Relaxed structures from a DFT study of interstitial H at the 1/2⟨110⟩ 60° dislocation in Ir (Fm-3m)

They can include metastable forms and reference structures, such as a clean host or a free molecule. Learned potentials proposed many of the starting structures, and made any amorphous part.

The defect in the dipole's cell (HIr630), relaxed in PBEsol with the first 420 atoms held:
631
Lattice="41.2196 0 -0.6772 1.2199 26.5685 0.7014 0 0 8.1259" pbc="T T T"
Ir 24.336 1.26 -0.314
Ir 26.027 3.374 -0.24
Ir 32.51 5.323 -0.163
Ir 27.737 5.492 -0.171
Ir 22.82 5.698 -0.175
Ir 40.429 3.069 -0.131
Ir 37.247 5.254 -0.142
Ir 34.148 7.5 -0.118
Ir 38.822 7.468 -0.115
Ir 29.502 7.641 -0.119
Ir 24.94 7.872 -0.109
Ir 20.484 8.04 -0.073
Ir 35.735 9.694 -0.085
Ir 40.367 9.702 -0.11
Ir 31.114 9.81 -0.072
Ir 26.536 10.019 -0.053
Ir 16.011 7.983 0.024
Ir 21.998 10.23 -0.01
Ir 23.564 12.403 0.025
Ir 17.475 10.246 0.074
Ir 19.005 12.484 0.07
Ir 15.953 14.682 0.139
Ir 20.551 14.695 0.09
Ir 22.118 16.889 0.12
Ir 12.946 10.178 0.213
Ir 14.444 12.432 0.158
Ir 11.351 14.57 0.23
Ir 11.497 7.925 0.259
Ir 9.859 12.287 0.304
Ir 23.893 25.694 0.313
Ir 8.376 9.992 0.387
Ir 5.27 12.09 0.448
Ir 6.76 14.384 0.36
Ir 3.665 16.476 0.445
Ir 2.274 7.549 0.544
Ir 6.922 7.704 0.468
Ir 3.773 9.811 0.503
Ir 2.172 14.21 0.516
Ir 2.463 0.949 0.604
Ir 3.997 3.19 0.607
Ir 0.762 5.301 0.563
Ir 5.506 5.436 0.586
Ir 0.671 11.952 0.553
Ir 7.292 1.122 0.678
Ir 8.803 3.365 0.669
Ir 10.305 5.602 0.677
Ir 12.145 1.304 0.775
Ir 17.028 1.386 0.948
Ir 13.699 3.519 0.879
Ir 21.9 1.357 1.022
Ir 18.641 3.585 1.041
Ir 23.597 3.489 1.104
Ir 15.245 5.711 1.092
Ir 34.88 5.274 1.2
Ir 39.614 5.263 1.228
Ir 30.131 5.398 1.186
Ir 25.317 5.599 1.183
Ir 20.22 5.746 1.175
Ir 36.484 7.469 1.239
Ir 41.159 7.496 1.235
Ir 31.819 7.558 1.235
Ir 27.206 7.746 1.238
Ir 18.258 8.008 1.315
Ir 22.705 7.995 1.259
Ir 38.051 9.682 1.26
Ir 28.818 9.905 1.289
Ir 24.265 10.141 1.319
Ir 3.972 20.985 1.343
Ir 19.733 10.259 1.379
Ir 25.842 12.299 1.363
Ir 21.284 12.469 1.398
Ir 22.851 14.649 1.43
Ir 5.482 23.209 1.39
Ir 6.988 25.452 1.382
Ir 13.752 7.978 1.495
Ir 15.216 10.219 1.49
Ir 16.726 12.467 1.462
Ir 13.652 14.636 1.533
Ir 18.251 14.704 1.465
Ir 15.171 16.891 1.512
Ir 19.802 16.921 1.481
Ir 12.038 19.034 1.535
Ir 16.707 19.131 1.51
Ir 21.382 19.122 1.511
Ir 8.789 21.141 1.481
Ir 13.537 21.285 1.504
Ir 18.272 21.353 1.531
Ir 10.291 23.387 1.456
Ir 15.081 23.522 1.514
Ir 11.82 25.629 1.454
Ir 12.154 12.372 1.579
Ir 9.054 14.484 1.645
Ir 10.546 16.768 1.584
Ir 7.398 18.868 1.626
Ir 19.867 23.557 1.579
Ir 16.652 25.742 1.564
Ir 21.483 25.749 1.647
Ir 9.222 7.81 1.74
Ir 10.664 10.097 1.656
Ir 7.565 12.187 1.735
Ir 5.95 16.577 1.71
Ir 6.079 9.893 1.807
Ir 4.466 14.286 1.794
Ir 0.049 0.886 1.904
Ir 1.602 3.119 1.934
Ir 3.131 5.362 1.928
Ir 4.603 7.618 1.871
Ir 1.461 9.747 1.895
Ir 2.972 12.011 1.86
Ir 4.875 1.031 1.997
Ir 6.399 3.274 1.99
Ir 7.892 5.521 1.958
Ir 9.719 1.218 2.072
Ir 11.224 3.461 2.081
Ir 14.583 1.353 2.225
Ir 19.468 1.397 2.347
Ir 16.165 3.555 2.34
Ir 12.782 5.647 2.277
Ir 24.336 1.26 2.395
Ir 21.138 3.581 2.435
Ir 26.027 3.374 2.469
Ir 32.51 5.323 2.546
Ir 27.737 5.492 2.538
Ir 17.706 5.741 2.507
Ir 22.82 5.698 2.534
Ir 40.429 3.069 2.577
Ir 37.247 5.254 2.567
Ir 34.148 7.5 2.59
Ir 38.822 7.468 2.594
Ir 29.502 7.641 2.589
Ir 24.94 7.872 2.6
Ir 20.484 8.04 2.636
Ir 35.735 9.694 2.624
Ir 40.367 9.702 2.598
Ir 31.114 9.81 2.636
Ir 16.011 7.983 2.732
Ir 26.536 10.019 2.656
Ir 21.998 10.23 2.698
Ir 23.564 12.403 2.733
Ir 3.046 23.114 2.665
Ir 4.559 25.355 2.693
Ir 17.475 10.246 2.783
Ir 19.005 12.484 2.778
Ir 15.953 14.682 2.848
Ir 20.551 14.695 2.799
Ir 17.486 16.921 2.847
Ir 22.118 16.889 2.828
Ir 6.395 21.055 2.807
Ir 11.166 21.22 2.848
Ir 7.888 23.301 2.78
Ir 12.688 23.464 2.837
Ir 9.407 25.544 2.772
Ir 12.946 10.178 2.922
Ir 14.444 12.432 2.867
Ir 11.351 14.57 2.938
Ir 12.857 16.839 2.896
Ir 9.711 18.96 2.923
Ir 14.371 19.093 2.871
Ir 19.045 19.142 2.863
Ir 15.905 21.333 2.87
Ir 20.639 21.343 2.898
Ir 17.475 23.554 2.904
Ir 14.233 25.7 2.857
Ir 11.497 7.925 2.968
Ir 9.859 12.287 3.013
Ir 8.244 16.68 2.993
Ir 22.258 23.529 2.953
Ir 23.893 25.694 3.022
Ir 19.07 25.762 2.969
Ir 8.376 9.992 3.096
Ir 6.76 14.384 3.069
Ir 5.106 18.754 3.079
Ir 6.922 7.704 3.177
Ir 3.773 9.811 3.212
Ir 5.27 12.09 3.156
Ir 2.172 14.21 3.225
Ir 3.665 16.476 3.154
Ir 2.463 0.949 3.312
Ir 3.997 3.19 3.316
Ir 0.762 5.301 3.272
Ir 5.506 5.436 3.295
Ir 2.274 7.549 3.253
Ir 0.671 11.952 3.262
Ir 7.292 1.122 3.386
Ir 8.803 3.365 3.377
Ir 10.305 5.602 3.386
Ir 12.145 1.304 3.484
Ir 13.699 3.519 3.587
Ir 17.028 1.386 3.657
Ir 21.9 1.357 3.731
Ir 18.641 3.585 3.749
Ir 23.597 3.489 3.813
Ir 15.245 5.711 3.801
Ir 34.88 5.274 3.908
Ir 39.614 5.263 3.937
Ir 30.131 5.398 3.894
Ir 25.317 5.599 3.892
Ir 20.22 5.746 3.883
Ir 36.484 7.469 3.947
Ir 41.159 7.496 3.944
Ir 31.819 7.558 3.943
Ir 27.206 7.746 3.947
Ir 18.258 8.008 4.023
Ir 22.705 7.995 3.968
Ir 38.051 9.682 3.968
Ir 28.818 9.905 3.998
Ir 24.265 10.141 4.028
Ir 19.733 10.259 4.088
Ir 25.842 12.299 4.071
Ir 21.284 12.469 4.106
Ir 22.851 14.649 4.139
Ir 3.972 20.985 4.051
Ir 5.482 23.209 4.098
Ir 6.988 25.452 4.091
Ir 13.752 7.978 4.203
Ir 15.216 10.219 4.199
Ir 16.726 12.467 4.17
Ir 13.652 14.636 4.241
Ir 18.251 14.704 4.174
Ir 15.171 16.891 4.221
Ir 19.802 16.921 4.19
Ir 12.038 19.034 4.244
Ir 16.707 19.132 4.218
Ir 21.382 19.122 4.219
Ir 8.789 21.141 4.19
Ir 13.537 21.285 4.213
Ir 18.272 21.353 4.239
Ir 10.291 23.387 4.164
Ir 15.081 23.522 4.222
Ir 11.82 25.629 4.163
Ir 12.154 12.372 4.288
Ir 10.546 16.768 4.292
Ir 7.398 18.868 4.335
Ir 19.867 23.557 4.287
Ir 16.652 25.742 4.273
Ir 9.222 7.81 4.449
Ir 10.664 10.097 4.365
Ir 7.565 12.187 4.444
Ir 9.054 14.484 4.353
Ir 5.95 16.577 4.419
Ir 21.483 25.749 4.355
Ir 6.079 9.893 4.516
Ir 4.466 14.286 4.503
Ir 0.049 0.886 4.613
Ir 1.602 3.119 4.642
Ir 3.131 5.362 4.637
Ir 4.603 7.618 4.579
Ir 1.461 9.747 4.604
Ir 2.972 12.011 4.569
Ir 4.875 1.031 4.705
Ir 6.399 3.274 4.699
Ir 7.892 5.521 4.667
Ir 9.719 1.218 4.78
Ir 11.224 3.461 4.79
Ir 14.583 1.353 4.933
Ir 16.165 3.555 5.048
Ir 12.782 5.647 4.985
Ir 24.336 1.26 5.103
Ir 19.468 1.397 5.056
Ir 21.138 3.581 5.144
Ir 26.027 3.374 5.178
Ir 27.737 5.492 5.246
Ir 17.706 5.741 5.216
Ir 22.82 5.698 5.243
Ir 40.429 3.069 5.286
Ir 32.51 5.323 5.254
Ir 37.247 5.254 5.275
Ir 34.148 7.5 5.299
Ir 38.822 7.468 5.302
Ir 29.502 7.641 5.298
Ir 24.94 7.872 5.308
Ir 20.484 8.04 5.344
Ir 35.735 9.694 5.333
Ir 40.367 9.702 5.307
Ir 31.114 9.81 5.345
Ir 16.011 7.983 5.441
Ir 26.536 10.019 5.365
Ir 21.998 10.23 5.407
Ir 23.564 12.403 5.442
Ir 3.046 23.114 5.374
Ir 4.559 25.355 5.402
Ir 17.475 10.246 5.492
Ir 19.005 12.484 5.487
Ir 20.551 14.695 5.508
Ir 22.118 16.889 5.537
Ir 6.395 21.055 5.516
Ir 7.888 23.301 5.489
Ir 12.688 23.464 5.546
Ir 9.407 25.544 5.481
Ir 12.946 10.178 5.63
Ir 14.444 12.432 5.576
Ir 11.351 14.57 5.647
Ir 15.953 14.682 5.556
Ir 12.857 16.839 5.605
Ir 17.486 16.921 5.556
Ir 9.711 18.96 5.631
Ir 14.371 19.093 5.58
Ir 19.045 19.142 5.572
Ir 11.166 21.22 5.557
Ir 15.905 21.333 5.579
Ir 20.639 21.343 5.607
Ir 17.475 23.554 5.613
Ir 14.233 25.7 5.565
Ir 11.497 7.925 5.676
Ir 9.859 12.287 5.722
Ir 8.244 16.68 5.702
Ir 22.258 23.529 5.662
Ir 23.893 25.694 5.73
Ir 19.07 25.762 5.678
Ir 8.376 9.992 5.804
Ir 6.76 14.384 5.778
Ir 5.106 18.754 5.788
Ir 6.922 7.704 5.885
Ir 3.773 9.811 5.921
Ir 5.27 12.09 5.865
Ir 2.172 14.21 5.933
Ir 3.665 16.476 5.862
Ir 2.463 0.949 6.021
Ir 3.997 3.19 6.024
Ir 0.762 5.301 5.981
Ir 5.506 5.436 6.003
Ir 2.274 7.549 5.961
Ir 0.671 11.952 5.971
Ir 7.292 1.122 6.095
Ir 8.803 3.365 6.086
Ir 10.305 5.602 6.094
Ir 12.145 1.304 6.192
Ir 13.699 3.519 6.296
Ir 17.028 1.386 6.366
Ir 21.9 1.357 6.439
Ir 23.597 3.489 6.521
Ir 18.641 3.585 6.458
Ir 15.245 5.711 6.509
Ir 34.88 5.274 6.617
Ir 39.614 5.263 6.645
Ir 30.131 5.398 6.603
Ir 25.317 5.599 6.6
Ir 20.22 5.746 6.592
Ir 36.484 7.469 6.656
Ir 41.159 7.496 6.652
Ir 31.819 7.558 6.652
Ir 27.206 7.746 6.655
Ir 18.258 8.008 6.732
Ir 22.705 7.995 6.677
Ir 38.051 9.682 6.677
Ir 28.818 9.905 6.707
Ir 24.265 10.141 6.737
Ir 19.733 10.259 6.796
Ir 25.842 12.299 6.78
Ir 21.284 12.469 6.815
Ir 22.851 14.649 6.848
Ir 3.972 20.985 6.76
Ir 5.482 23.209 6.807
Ir 6.988 25.452 6.799
Ir 13.752 7.978 6.912
Ir 15.216 10.219 6.908
Ir 16.726 12.467 6.879
Ir 18.251 14.704 6.882
Ir 15.171 16.891 6.929
Ir 19.802 16.921 6.899
Ir 16.707 19.132 6.927
Ir 21.382 19.122 6.928
Ir 8.789 21.141 6.899
Ir 13.537 21.285 6.922
Ir 18.272 21.353 6.948
Ir 10.291 23.387 6.873
Ir 15.081 23.522 6.931
Ir 11.82 25.629 6.871
Ir 12.154 12.372 6.997
Ir 13.652 14.636 6.95
Ir 10.546 16.768 7.001
Ir 7.398 18.868 7.043
Ir 12.038 19.034 6.952
Ir 19.867 23.557 6.996
Ir 16.652 25.742 6.982
Ir 10.664 10.097 7.074
Ir 9.054 14.484 7.062
Ir 5.95 16.577 7.128
Ir 21.483 25.749 7.064
Ir 9.222 7.81 7.158
Ir 6.079 9.893 7.224
Ir 7.565 12.187 7.153
Ir 4.466 14.286 7.211
Ir 0.049 0.886 7.322
Ir 3.131 5.362 7.346
Ir 4.603 7.618 7.288
Ir 1.461 9.747 7.313
Ir 2.972 12.011 7.277
Ir 4.875 1.031 7.414
Ir 1.602 3.119 7.351
Ir 6.399 3.274 7.407
Ir 7.892 5.521 7.376
Ir 9.719 1.218 7.489
Ir 11.224 3.461 7.498
Ir 14.583 1.353 7.642
Ir 12.782 5.647 7.694
Ir 19.468 1.397 7.765
Ir 16.165 3.555 7.757
Ir 21.138 3.581 7.852
Ir 17.706 5.741 7.925
Ir 3.046 23.114 8.083
Ir 4.559 25.355 8.11
Ir 6.395 21.055 8.225
Ir 7.888 23.301 8.198
Ir 9.407 25.544 8.19
Ir 12.857 16.839 8.313
Ir 17.486 16.921 8.265
Ir 9.711 18.96 8.34
Ir 14.371 19.093 8.289
Ir 19.045 19.142 8.28
Ir 11.166 21.22 8.266
Ir 15.905 21.333 8.287
Ir 20.639 21.343 8.316
Ir 12.688 23.464 8.254
Ir 17.475 23.554 8.321
Ir 14.233 25.7 8.274
Ir 8.244 16.68 8.411
Ir 22.258 23.529 8.371
Ir 19.07 25.762 8.387
Ir 5.106 18.754 8.497
Ir 34.02 0.866 -0.258
Ir 29.191 1.04 -0.292
Ir 38.851 0.858 -0.186
Ir 35.642 3.055 -0.191
Ir 30.856 3.165 -0.222
Ir 37.292 11.902 -0.064
Ir 38.822 14.135 -0.055
Ir 40.337 16.377 -0.077
Ir 41.803 18.623 -0.059
Ir 32.692 11.982 -0.032
Ir 28.117 12.181 -0.007
Ir 34.264 14.152 0.001
Ir 29.707 14.35 0.036
Ir 35.819 16.354 0.025
Ir 25.144 14.569 0.064
Ir 31.283 16.506 0.081
Ir 26.724 16.739 0.107
Ir 32.859 18.638 0.139
Ir 37.301 18.597 0.094
Ir 28.332 18.899 0.157
Ir 23.712 19.074 0.159
Ir 35.26 20.867 0.23
Ir 30.134 21.048 0.221
Ir 25.371 21.241 0.208
Ir 40.262 20.885 0.283
Ir 31.895 23.156 0.289
Ir 27.05 23.381 0.269
Ir 28.731 25.5 0.339
Ir 36.851 23.017 0.352
Ir 38.472 25.218 0.436
Ir 33.601 25.264 0.366
Ir 41.795 23.077 0.477
Ir 36.433 0.845 1.124
Ir 31.614 0.93 1.077
Ir 26.765 1.152 1.053
Ir 33.251 3.094 1.146
Ir 28.448 3.264 1.122
Ir 38.033 3.048 1.189
Ir 33.421 9.736 1.276
Ir 34.992 11.923 1.308
Ir 39.59 11.915 1.265
Ir 30.399 12.071 1.334
Ir 36.543 14.128 1.333
Ir 41.103 14.159 1.254
Ir 38.079 16.357 1.334
Ir 2.137 25.281 1.274
Ir 31.983 14.236 1.374
Ir 27.429 14.465 1.405
Ir 33.554 16.394 1.412
Ir 39.546 18.616 1.393
Ir 29.01 16.629 1.45
Ir 24.425 16.827 1.468
Ir 35.078 18.566 1.474
Ir 30.613 18.783 1.505
Ir 26.031 19 1.514
Ir 32.635 20.931 1.567
Ir 37.808 20.864 1.592
Ir 27.754 21.152 1.565
Ir 23.002 21.306 1.554
Ir 29.465 23.277 1.631
Ir 24.65 23.469 1.613
Ir 34.351 23.031 1.663
Ir 31.157 25.386 1.704
Ir 26.308 25.605 1.682
Ir 2.839 18.652 1.85
Ir 39.337 23.049 1.752
Ir 36.035 25.212 1.752
Ir 1.385 16.409 1.885
Ir 40.917 25.245 1.852
Ir 29.191 1.04 2.418
Ir 1.5 20.935 2.434
Ir 34.021 0.865 2.45
Ir 38.851 0.857 2.522
Ir 35.642 3.055 2.518
Ir 30.856 3.166 2.486
Ir 37.292 11.902 2.644
Ir 40.338 16.377 2.632
Ir 41.804 18.624 2.648
Ir 32.692 11.981 2.676
Ir 28.118 12.181 2.701
Ir 38.823 14.134 2.653
Ir 34.264 14.153 2.712
Ir 29.706 14.349 2.745
Ir 35.819 16.35 2.735
Ir 25.144 14.569 2.772
Ir 31.282 16.505 2.788
Ir 26.724 16.739 2.816
Ir 32.857 18.638 2.844
Ir 37.302 18.593 2.798
Ir 28.333 18.899 2.864
Ir 23.712 19.074 2.868
Ir 35.252 20.86 2.913
Ir 30.133 21.046 2.911
Ir 25.371 21.24 2.915
Ir 40.268 20.883 2.985
Ir 31.895 23.158 2.992
Ir 27.049 23.381 2.978
Ir 28.731 25.5 3.047
Ir 36.849 23.01 3.059
Ir 38.471 25.216 3.143
Ir 33.603 25.26 3.081
Ir 41.796 23.078 3.182
Ir 36.43 0.844 3.832
Ir 31.612 0.935 3.786
Ir 26.765 1.151 3.761
Ir 28.448 3.264 3.831
Ir 38.033 3.049 3.897
Ir 33.252 3.093 3.854
Ir 33.42 9.736 3.984
Ir 34.992 11.923 4.017
Ir 39.59 11.915 3.974
Ir 30.399 12.072 4.043
Ir 36.544 14.124 4.043
Ir 41.103 14.16 3.962
Ir 38.078 16.356 4.044
Ir 2.138 25.281 3.981
Ir 31.983 14.234 4.083
Ir 27.428 14.463 4.114
Ir 33.552 16.396 4.119
Ir 39.547 18.614 4.101
Ir 29.008 16.629 4.158
Ir 24.426 16.827 4.177
Ir 35.075 18.571 4.184
Ir 30.612 18.789 4.213
Ir 26.031 19 4.222
Ir 32.513 20.912 4.241
Ir 37.853 20.865 4.294
Ir 27.753 21.152 4.273
Ir 23.002 21.306 4.264
Ir 29.464 23.278 4.34
Ir 24.649 23.468 4.322
Ir 34.365 23.018 4.376
Ir 31.16 25.382 4.411
Ir 26.308 25.605 4.391
Ir 39.353 23.056 4.459
Ir 36.034 25.208 4.461
Ir 1.385 16.409 4.594
Ir 2.838 18.653 4.559
Ir 40.922 25.25 4.56
Ir 29.192 1.038 5.126
Ir 1.487 20.935 5.142
Ir 34.019 0.867 5.159
Ir 38.857 0.863 5.231
Ir 35.642 3.056 5.226
Ir 30.856 3.166 5.195
Ir 40.337 16.377 5.341
Ir 37.292 11.902 5.353
Ir 32.692 11.981 5.384
Ir 28.117 12.18 5.41
Ir 38.822 14.134 5.363
Ir 34.264 14.154 5.42
Ir 35.819 16.352 5.443
Ir 41.805 18.622 5.358
Ir 29.706 14.349 5.453
Ir 25.144 14.569 5.481
Ir 31.278 16.497 5.497
Ir 26.724 16.739 5.525
Ir 37.301 18.604 5.508
Ir 32.845 18.614 5.553
Ir 28.334 18.9 5.574
Ir 23.712 19.074 5.576
H 33.714 20.758 5.63
Ir 35.484 20.852 5.63
Ir 30.133 21.051 5.629
Ir 25.376 21.24 5.624
Ir 40.267 20.884 5.699
Ir 31.902 23.157 5.701
Ir 27.051 23.381 5.687
Ir 36.909 23.046 5.775
Ir 33.599 25.262 5.784
Ir 28.73 25.499 5.756
Ir 41.794 23.08 5.892
Ir 38.494 25.233 5.853
Ir 36.431 0.845 6.541
Ir 31.612 0.935 6.494
Ir 26.766 1.151 6.47
Ir 28.448 3.265 6.54
Ir 38.033 3.049 6.606
Ir 33.253 3.093 6.563
Ir 33.42 9.736 6.693
Ir 34.992 11.923 6.726
Ir 39.59 11.915 6.682
Ir 41.103 14.16 6.671
Ir 2.137 25.281 6.691
Ir 30.399 12.071 6.751
Ir 36.544 14.125 6.75
Ir 31.983 14.234 6.792
Ir 27.428 14.463 6.822
Ir 33.552 16.396 6.832
Ir 38.077 16.359 6.751
Ir 39.547 18.615 6.811
Ir 29.009 16.63 6.868
Ir 24.425 16.827 6.885
Ir 35.075 18.575 6.889
Ir 30.612 18.789 6.926
Ir 26.031 19 6.931
Ir 32.515 20.923 7.022
Ir 37.84 20.867 7.015
Ir 27.753 21.152 6.983
Ir 23.002 21.306 6.971
Ir 29.464 23.277 7.048
Ir 24.649 23.468 7.03
Ir 34.354 23.031 7.081
Ir 31.16 25.382 7.123
Ir 26.308 25.605 7.1
Ir 39.343 23.056 7.173
Ir 36.037 25.21 7.165
Ir 1.385 16.409 7.303
Ir 2.839 18.652 7.268
Ir 40.919 25.247 7.27
Ir 1.484 20.935 7.849
